Relaxed surfaces of AlMg2Na2P3O12 (Iba2)

Miller indices refer to the conventional cell with roughly a = 11.5 Å, b = 11.7 Å, c = 11.7 Å. A slab's termination, or an adsorbate's site, needn't be the most stable one. Unless it was free, the lattice is the bulk crystal's, which may come from another functional.

A (011) slab (8 Al, 16 Mg, 16 Na, 96 O and 24 P atoms), relaxed in r2SCAN with the first 92 atoms held:
160
Lattice="10.0884 0 0 -3.5938 9.4265 0 0 0 33.0323" pbc="T T F"
P 4.058 4.154 11.706
Na 0.836 2.892 11.767
O 9.462 1.054 12.218
O 0.927 6.748 12.255
O 2.311 1.186 12.403
O 7.077 4.945 12.363
Mg 5.644 1.25 12.706
P 7.452 3.495 12.705
P 0.599 8.216 12.691
Mg -1.033 5.85 12.906
O 3.499 7.288 12.977
O -1.152 3.664 13.067
O -0.886 7.994 13.143
O 4.457 4.513 13.161
Na 5.634 6.551 13.644
P 9.268 0.565 13.686
P 2.532 1.734 13.803
O 6.497 2.908 13.801
Na 2.364 5.322 13.762
O 6.592 8.737 13.805
O 1.436 8.831 13.822
O 7.768 0.324 13.909
O 1.726 3.013 13.944
O 4.06 2.031 14.092
O 0.231 5.524 14.738
O -2.32 6.426 14.652
Mg 3.144 8.274 14.745
O -0.41 1.557 14.784
Mg -0.077 3.513 14.794
Al 4.959 3.554 14.797
Al -1.9 8.279 14.775
O 2.18 0.654 14.878
O 5.871 5.061 15.418
O 8.201 4.079 15.614
O 2.152 6.736 15.632
P 7.374 5.348 15.742
O 4.842 7.695 15.718
O -0.267 7.767 15.733
Na 7.551 1.748 15.769
O 3.4 4.171 15.755
Na 4.261 0.547 15.92
P 0.636 6.513 15.86
O 5.457 2.568 16.371
O -2.904 8.514 16.409
O 0.972 3.411 16.517
O 2.786 9.203 16.557
P 5.696 8.298 16.844
P 2.461 3.577 16.858
Mg 3.914 6.066 16.859
Mg 0.831 1.239 17.059
O 7.597 5.919 17.131
O 2.831 2.13 17.22
O 8.969 0.338 17.297
O 0.443 6.012 17.315
P 5.845 2.923 17.839
Na -1.043 4.186 17.797
Na -1.058 7.68 17.915
O 7.345 2.513 17.959
O 2.669 4.678 17.955
O 5.42 7.297 17.976
P 2.354 8.802 17.957
O 5.536 4.411 18.063
O 0.871 9.098 18.097
O 2.621 7.268 18.245
O -0.166 2.237 18.806
O 1.587 0.175 18.892
Mg 3.355 1.179 18.948
Al 8.341 1.184 18.929
O 5.065 2.186 18.938
Mg 6.549 5.899 18.899
O 6.831 0.089 19.032
Al 1.517 5.885 18.95
O 0.435 4.496 19.572
O 2.182 2.669 19.768
O -2.456 7.375 19.786
P 0.702 2.989 19.896
Na 4.128 4.106 19.923
O 7.695 4.519 19.871
O 0.385 7.122 19.909
O 5.807 9.267 19.887
P -2.787 8.871 20.013
Na 4.078 7.609 20.074
O 2.616 5.771 20.525
O 7.764 2.038 20.562
O 3.825 0.235 20.67
O 5.553 5.903 20.711
P 7.435 3.506 20.998
Mg -1.202 5.967 21.013
P 0.606 8.211 21.012
Mg 5.804 1.14 21.213
O 0.247 2.578 21.285
O 2.09 8.38 21.374
Na -0.679 5.685 6.687
O 1.86 2.796 7.338
O 6.454 9.156 7.436
O -1.362 7.261 7.941
O -0.459 4.203 8.167
O 4 9.015 8.221
Mg 1.141 1.069 8.312
O 4.044 3.704 8.345
P 2.527 3.477 8.513
P 5.448 8.649 8.459
O 5.533 7.089 8.742
O 2.118 4.976 8.923
Mg 4.042 5.748 9.025
P -0.922 7.684 9.295
Na 2.145 8.726 9.298
O -0.967 9.279 9.367
Na 5.921 3.161 9.48
P -1.007 4.059 9.536
O 0.553 7.224 9.576
O 2.154 2.497 9.687
O 7.632 4.534 9.668
O 9.531 0.027 9.766
O -0.949 2.538 9.928
Mg 6.627 6.093 10.407
Al 1.409 5.846 10.475
O 3.067 6.931 10.489
O -1.796 7.182 10.476
O -0.096 4.776 10.647
Mg 3.226 1.203 10.697
O 4.892 4.922 10.66
Al 8.465 1.119 10.771
O 3.638 9.219 11.239
O 4.409 2.654 11.445
O 5.42 7.408 11.467
O 7.203 2.376 11.622
O 2.567 4.526 11.555
P 3.932 7.696 11.568
Na -2.74 8.839 11.562
O 0.833 9.246 11.567
O 5.947 3.264 21.432
O -2.395 9.329 21.43
Na 2.422 1.893 21.948
Na 9.147 0.622 22.04
O 8.23 4.184 22.119
P 2.443 5.329 22.065
O -0.319 7.559 22.111
P 5.783 6.412 22.18
O 3.356 4.08 22.285
O 0.957 4.943 22.412
O 5.029 7.715 22.442
O 7.345 6.836 22.46
O 7.05 0.857 22.695
Al -1.793 8.336 22.731
Mg -0.281 3.461 22.916
O 4.36 1.74 23.016
Al 5.143 3.486 23.08
O 2.769 6.424 23.068
O 5.532 5.279 23.18
Mg 3.126 8.422 23.344
O 2.451 0.168 23.718
O 8.882 2.101 23.883
P 7.417 1.595 24.058
O 1.219 8.875 24.052
P 3.934 0.698 24.197
O 6.474 2.833 24.152
Na 0.864 6.694 24.239
O 7.314 0.474 25.045
O 3.808 1.403 25.472

A (101) slab (8 Al, 16 Mg, 16 Na, 96 O and 24 P atoms), relaxed in r2SCAN with the first 94 atoms held:
160
Lattice="10.0884 0 0 3.2519 9.5499 0 0 0 32.9248" pbc="T T F"
Mg 5.462 0.125 11.743
P 2.119 5.115 11.716
O 3.058 6.368 11.689
Na 12.111 8.67 11.706
O 7.422 1.134 12.204
O 5.53 7.1 12.296
O 1.84 2.136 12.361
O 9.977 7.92 12.363
P 10.448 2.183 12.702
Na 8.704 4.599 12.709
P 7.033 6.96 12.705
Na 5.292 9.379 12.717
O 9.993 0.772 13.03
O 5.194 4.479 13.035
O 7.426 8.44 13.106
O 2.327 4.705 13.214
O 5.609 0.976 13.726
P 7.093 1.479 13.696
Na 3.786 2.711 13.687
P 10.382 7.432 13.777
O 10.181 3.208 13.853
O 7.255 6.033 13.888
Mg 3.572 6.342 13.881
O 11.898 7.74 13.859
O 7.353 2.959 14.021
O 10.189 5.92 14.059
O 2.998 0.767 14.698
Mg 6.207 4.485 14.742
O 4.5 8.139 14.735
O 7.931 0.798 14.788
Al 11.264 4.434 14.755
O 9.48 8.161 14.806
Al 7.847 9.247 14.779
Mg 12.891 9.27 14.76
O 2.274 3.008 15.432
O 5.078 5.978 15.503
O 0.58 1.176 15.632
O 5.211 2.911 15.639
O 2.279 5.729 15.61
P 2.08 1.489 15.731
Mg 8.544 2.68 15.843
Na 8.688 6.219 15.806
P 5.354 7.456 15.816
O 6.843 7.942 15.789
O 10.132 4.21 16.304
O 5.081 0.495 16.396
O 7.291 4.442 16.463
O 12.533 8.153 16.461
P 5.432 1.963 16.805
Na 3.736 4.306 16.809
P 12.1 6.737 16.802
Na 10.413 9.086 16.818
O 2.491 1.023 17.135
O 10.618 6.761 17.13
O 6.961 1.859 17.206
O 5.033 7.786 17.315
Na 0.364 0.26 17.787
O 9.397 2.544 17.826
P 10.352 3.788 17.796
P 6.959 4.982 17.877
O 4.627 2.472 17.988
O 2.896 6.153 17.953
O 7.739 6.318 17.959
Mg 6.984 8.437 17.981
O 1.748 3.556 18.121
O 5.465 5.287 18.159
O 8.358 0.141 18.798
Mg 2.824 1.979 18.842
O 8.984 8.736 18.835
Al 7.859 1.997 18.879
O 7.358 3.893 18.906
O 9.977 4.8 18.888
Al 4.405 6.783 18.855
Mg 9.508 6.764 18.86
O 3.409 8.283 19.533
O 3.873 0.43 19.603
O 1.013 1.544 19.739
O 11.218 7.27 19.732
O 5.987 7.41 19.71
P 11.998 8.589 19.831
P 5.361 0.215 19.916
O 6.301 1.467 19.889
Na 5.265 3.769 19.906
Mg 1.868 4.774 19.944
O 3.828 5.784 20.404
O 8.772 2.199 20.496
O 3.132 3.02 20.563
O 8.334 6.786 20.561
P 10.275 2.059 20.906
Na 8.535 4.478 20.918
P 6.855 6.832 20.903
Na 5.11 9.248 20.909
O 6.4 5.421 21.23
O 11.689 9.128 21.235
O 12.233 7.085 7.158
O 6.352 1.011 7.472
Na 11.285 9.142 7.605
O 6.458 8.877 8.01
Mg 4.651 7.97 8.053
O 3.545 9.527 8.104
Na 3.779 4.277 8.524
P 12.099 6.508 8.535
O 11.566 5.052 8.588
P 6.094 1.745 8.732
O 4.672 2.333 8.861
O 7.231 2.841 9.026
O 3.574 6.5 9.043
O 8.405 7.647 9.22
P 7.047 8.33 9.295
P 0.367 0.478 9.54
Na 7.145 5.137 9.547
O 11.313 7.397 9.516
O 1.333 1.715 9.608
O 5.976 7.169 9.584
Mg 10.913 3.634 9.948
O 6.381 0.887 10.049
O 9.032 0.877 9.956
Mg 3.284 1.875 10.327
O 4.101 8.878 10.475
O 7.06 9.392 10.457
O 5.097 4.9 10.585
Mg 9.692 6.979 10.581
Al 7.808 2.046 10.655
Al 4.589 6.705 10.663
O 2.596 4.032 10.757
O 10.741 5.368 11.348
O 6.988 3.583 11.443
O 9.603 2.801 11.486
O 7.883 6.464 11.542
O 4.717 2.518 11.591
P 5.481 3.851 11.662
O 10.621 3.548 21.246
O 8.886 9.379 21.399
Mg 7.229 1.488 21.843
P 3.468 6.089 21.943
Na 10.258 7.367 21.858
O 1.971 5.553 21.953
O 6.529 7.867 22.009
O 0.487 1.143 22.082
P 3.533 2.57 22.057
O 5.019 2.861 22.244
O 3.471 7.581 22.277
O 3.428 0.992 22.468
Al 7.688 8.984 22.651
O 7.653 3.242 22.803
Mg 12.746 9.244 22.807
Al 10.951 4.296 22.886
O 4.304 5.353 22.935
O 2.507 3.212 23.029
Mg 6.154 4.633 23.065
O 9.753 5.645 23.127
O 8.365 1.082 23.563
O 8.731 7.958 23.594
O 9.984 3.071 23.877
P 8.461 2.622 24.021
O 7.372 5.872 23.962
P 8.771 6.407 24.192
Na 1.616 1.706 24.37
O 7.886 2.874 25.34
O 9.389 6.425 25.518

A (110) slab (8 Al, 16 Mg, 16 Na, 96 O and 24 P atoms), relaxed in r2SCAN with the first 90 atoms held:
160
Lattice="10.0884 0 0 -3.2426 9.553 0 0 0 32.9254" pbc="T T F"
O 4.183 1.358 11.71
P 5.684 1.434 12.03
Na 7.39 3.815 12.03
P -0.982 6.21 12.03
Na 0.724 8.591 12.03
O 2.852 9.542 12.35
O 0.867 3.655 12.415
O -1.37 7.662 12.446
O 3.696 3.927 12.542
P 9.035 0.755 12.988
O 0.475 0.357 13.104
Mg 2.059 1.948 13.109
Na 2.218 5.623 13.149
P 5.722 6.741 13.083
O 4.234 7.12 13.107
O 8.814 2.243 13.203
O 5.877 2.469 13.18
O -1.291 5.282 13.213
O 5.93 5.244 13.499
O 8.23 0.001 14.032
O 2.912 0.177 14.01
Mg 3.184 8.568 14.047
Mg -0.278 3.82 14.095
Al 4.779 3.782 14.057
O 6.661 7.406 14.144
O 1.373 7.575 14.133
Al -1.868 8.545 14.081
O 3.646 2.338 14.659
O 0.805 2.32 14.94
O 5.351 0.442 15.03
Na 7.339 1.954 15.001
O 3.704 5.142 14.975
O 0.769 5.347 14.985
P 3.867 0.841 15.062
O -0.956 7.261 15.084
Mg 7.175 5.511 15.247
P 0.547 6.837 15.174
O 5.882 3.712 15.608
O -2.37 9.494 15.722
O 8.682 3.932 15.766
O 3.492 7.624 15.823
P 0.474 1.384 16.129
Na 2.203 3.796 16.129
P 3.897 6.16 16.129
Na 5.626 8.573 16.129
O 5.413 6.247 16.435
O 3.492 0.422 16.492
O 9.068 1.298 16.536
O 0.941 7.253 16.65
Mg 2.228 9.056 17.011
P 5.615 3.206 17.084
O 6.499 1.919 17.174
P -1.131 4.422 17.196
O 8.103 5.7 17.227
O 1.254 1.998 17.318
O 4.132 2.937 17.273
O 2.994 5.65 17.282
Na -1.193 8.068 17.256
O 0.358 4.694 17.599
O 6.048 4.225 18.124
O 4.188 9.178 18.113
Mg 3.023 1.454 18.163
Al 8.008 1.467 18.177
O 8.636 3.305 18.247
Al 1.361 6.231 18.2
Mg 6.406 6.259 18.211
O 6.76 8.284 18.226
O 2.375 7.791 18.758
O 4.733 0.965 19.044
O 1.849 0.004 19.054
Mg 0.499 3.066 19.148
Na 3.928 4.398 19.109
O -0.235 6.849 19.077
O 9.59 1.055 19.154
O 4.697 6.787 19.151
P 3.86 8.075 19.175
P -2.873 9.289 19.269
O 1.847 5.252 19.716
O 7.012 1.655 19.812
O 2.499 2.486 19.843
O 7.435 6.257 19.908
P 5.513 1.556 20.228
Na 7.219 3.937 20.228
P -1.153 6.333 20.228
Na 0.553 8.714 20.228
O -0.742 4.888 20.547
O 5.124 3.008 20.644
O 4.119 8.554 20.612
O 6.948 8.826 20.74
P 2.199 5.654 21.186
O 2.906 8.382 7.536
O -0.693 8.737 7.551
Na 5.41 2.886 8.66
P -0.835 7.993 8.814
P 2.715 8.994 8.844
O 5.082 0.693 9.005
O 0.119 6.739 8.965
O -2.321 7.529 9.105
O 4.203 9.479 9.459
Mg 3.301 1.221 9.921
O 3.635 3.274 9.982
O 0.967 4.282 9.96
O 2.391 7.915 10.014
Al 1.343 6.129 10.067
Mg 6.788 6.216 10.072
O -0.489 8.92 10.054
Al 8.098 1.326 10.315
O -0.815 2.643 10.487
O 5.432 4.772 10.69
O 3.067 5.632 10.792
O 1.515 1.876 10.885
O 6.587 2.021 10.896
P 0.647 3.155 10.918
O -1.729 5.57 10.884
Na -2.496 9.037 10.889
P 3.963 4.365 10.987
Mg 4.038 8.101 11.173
O 8.674 0.244 11.572
O 0.532 6.33 11.688
O 6.077 7.177 11.652
P 2.125 2.056 21.264
O 0.609 2.365 21.263
O 3.739 5.309 21.278
Mg 5.246 6.846 21.286
O 5.247 0.618 21.424
O 1.932 7.135 21.36
O -0.943 7.375 21.39
Na 8.625 0.863 21.492
O 2.389 0.561 21.706
Mg -0.163 3.85 22.242
O 1.438 4.893 22.248
Al -2.138 8.621 22.181
O 2.997 2.831 22.273
O 6.202 5.163 22.292
Mg 2.873 8.535 22.443
Al 4.579 4.094 22.454
O 7.472 2.156 22.96
O 4.493 7.476 23.008
O -1.429 4.967 23.155
O 7.395 7.16 23.207
O 0.293 0.277 23.251
Mg 3.805 1.224 23.268
Na 0.336 6.625 23.315
P 7.255 5.628 23.404
O 5.114 2.749 23.6
O 5.707 0.422 23.898
O 3.933 5.125 23.858
P 6.349 1.831 23.964
O 0.075 2.746 24.034
O 2.33 7.09 24.066
P 3.806 6.664 24.203
P 0.638 1.278 24.42
O 2.182 1.39 24.47
Na 2.262 3.781 24.494
Mg 8.263 3.403 24.606
O 6.931 5.074 24.758
O 6.938 2.115 25.335
O 4.424 7.012 25.511
O -0.035 0.871 25.683
Na 5.027 9.109 25.852

A (001) slab (8 Al, 16 Mg, 16 Na, 96 O and 24 P atoms), relaxed in r2SCAN with the first 68 atoms held:
160
Lattice="11.4472 0 0 0 11.7447 0 0 0 26.68" pbc="T T F"
O 9.699 2.54 11.319
O 3.976 3.332 11.319
O 7.472 8.413 11.319
O 1.748 9.204 11.319
O 0.521 1.118 11.425
O 6.245 4.755 11.425
O 5.202 6.99 11.425
O 10.926 10.627 11.425
Na 2.868 1.327 11.899
P 8.588 1.566 11.886
Al 5.74 2.921 11.905
Al 0.016 2.951 11.905
P 2.864 4.307 11.886
Na 8.591 4.546 11.899
Na 2.856 7.199 11.899
P 8.583 7.438 11.886
Al 5.707 8.823 11.905
Al 11.431 8.794 11.905
P 2.86 10.179 11.886
Na 8.579 10.418 11.899
O 5.211 1.122 12.332
O 10.935 4.75 12.332
O 0.513 6.994 12.332
O 6.236 10.623 12.332
O 7.499 2.554 12.417
O 1.775 3.318 12.417
O 9.672 8.427 12.417
O 3.949 9.19 12.417
O 9.184 0.683 12.968
O 3.461 5.189 12.968
O 7.987 6.555 12.968
O 2.263 11.062 12.968
P 5.724 0 13.286
P 0 5.872 13.286
Na 0 0 13.394
Na 5.724 5.872 13.394
O 11.088 2.475 13.738
O 5.364 3.398 13.738
O 6.083 8.347 13.738
O 0.36 9.27 13.738
O 6.773 0.619 14.221
O 1.049 5.254 14.221
O 10.398 6.491 14.221
O 4.674 11.126 14.221
O 3.36 1.874 14.286
O 9.084 3.999 14.286
O 2.363 7.746 14.286
O 8.087 9.871 14.286
Mg 8.573 0.034 14.82
P 4.342 2.926 14.827
P 10.065 2.946 14.827
Mg 2.849 5.838 14.82
Mg 8.598 5.907 14.82
P 1.382 8.799 14.827
P 7.105 8.818 14.827
Mg 2.874 11.71 14.82
Mg 1.492 2.795 14.98
Mg 7.216 3.078 14.98
Mg 4.231 8.667 14.98
Mg 9.955 8.95 14.98
O 1.044 0.632 15.408
O 9.084 1.905 15.385
O 3.361 3.968 15.385
O 6.768 5.24 15.408
O 4.68 6.505 15.408
O 8.087 7.777 15.385
O 2.363 9.84 15.385
O 10.403 11.112 15.408
P 5.724 0 7.336
P 0 5.872 7.336
O 0.392 2.521 7.85
O 6.115 3.351 7.85
O 5.332 8.394 7.85
O 11.055 9.223 7.85
O 4.643 0.61 8.226
O 10.367 5.263 8.226
O 1.08 6.482 8.226
O 6.804 11.135 8.226
O 8.154 1.86 8.411
O 2.43 4.012 8.411
O 9.017 7.732 8.411
O 3.293 9.885 8.411
P 1.414 2.931 8.887
P 7.138 2.941 8.887
P 4.31 8.803 8.887
P 10.033 8.814 8.887
Mg 8.564 0.018 9.04
Mg 2.84 5.855 9.04
Mg 8.607 5.89 9.04
Mg 2.884 11.727 9.04
Mg 10.104 2.612 9.074
Mg 4.38 3.26 9.074
Mg 7.067 8.485 9.074
Mg 1.344 9.132 9.074
O 2.421 1.858 9.376
O 8.144 4.014 9.376
O 3.303 7.731 9.376
O 9.026 9.886 9.376
O 10.386 0.616 9.555
O 4.662 5.256 9.555
O 6.785 6.489 9.555
O 1.061 11.128 9.555
O 6.154 2.472 10.063
O 0.43 3.401 10.063
O 11.017 8.344 10.063
O 5.294 9.273 10.063
Na 5.724 0 10.354
Na 0 5.872 10.354
P 0 0 10.479
P 5.724 5.872 10.479
O 7.992 0.647 10.834
O 2.268 5.225 10.834
O 9.179 6.519 10.834
O 3.456 11.098 10.834
O 5.342 2.428 15.901
O 11.066 3.445 15.901
O 0.381 8.3 15.901
O 6.105 9.317 15.901
P 0 0 16.355
P 5.724 5.872 16.355
Na 5.724 0 16.784
Na 0 5.872 16.784
O 3.378 0.639 16.88
O 9.101 5.233 16.88
O 2.346 6.511 16.88
O 8.07 11.106 16.88
O 1.689 2.518 17.11
O 7.413 3.354 17.11
O 4.034 8.391 17.11
O 9.758 9.226 17.11
O 10.894 1.079 17.333
O 5.17 4.793 17.333
O 6.277 6.952 17.333
O 0.553 10.665 17.333
Al 11.26 2.866 17.597
Al 5.536 3.006 17.597
Al 5.911 8.738 17.597
Al 0.187 8.879 17.597
P 2.778 1.639 17.877
P 8.501 4.234 17.877
P 2.946 7.511 17.877
P 8.67 10.106 17.877
Na 8.471 1.166 18.296
O 3.863 2.683 18.291
O 9.586 3.19 18.291
Na 2.747 4.707 18.296
Na 8.7 7.038 18.296
O 1.861 8.555 18.291
O 7.584 9.062 18.291
Na 2.976 10.579 18.296
O 6.336 1.737 18.458
O 0.612 4.136 18.458
O 10.835 7.609 18.458
O 5.111 10.008 18.458
O 2.113 0.952 19.042
O 7.837 4.92 19.042
O 3.611 6.824 19.042
O 9.334 10.793 19.042
Na 0 0 19.397
Na 5.724 5.872 19.397
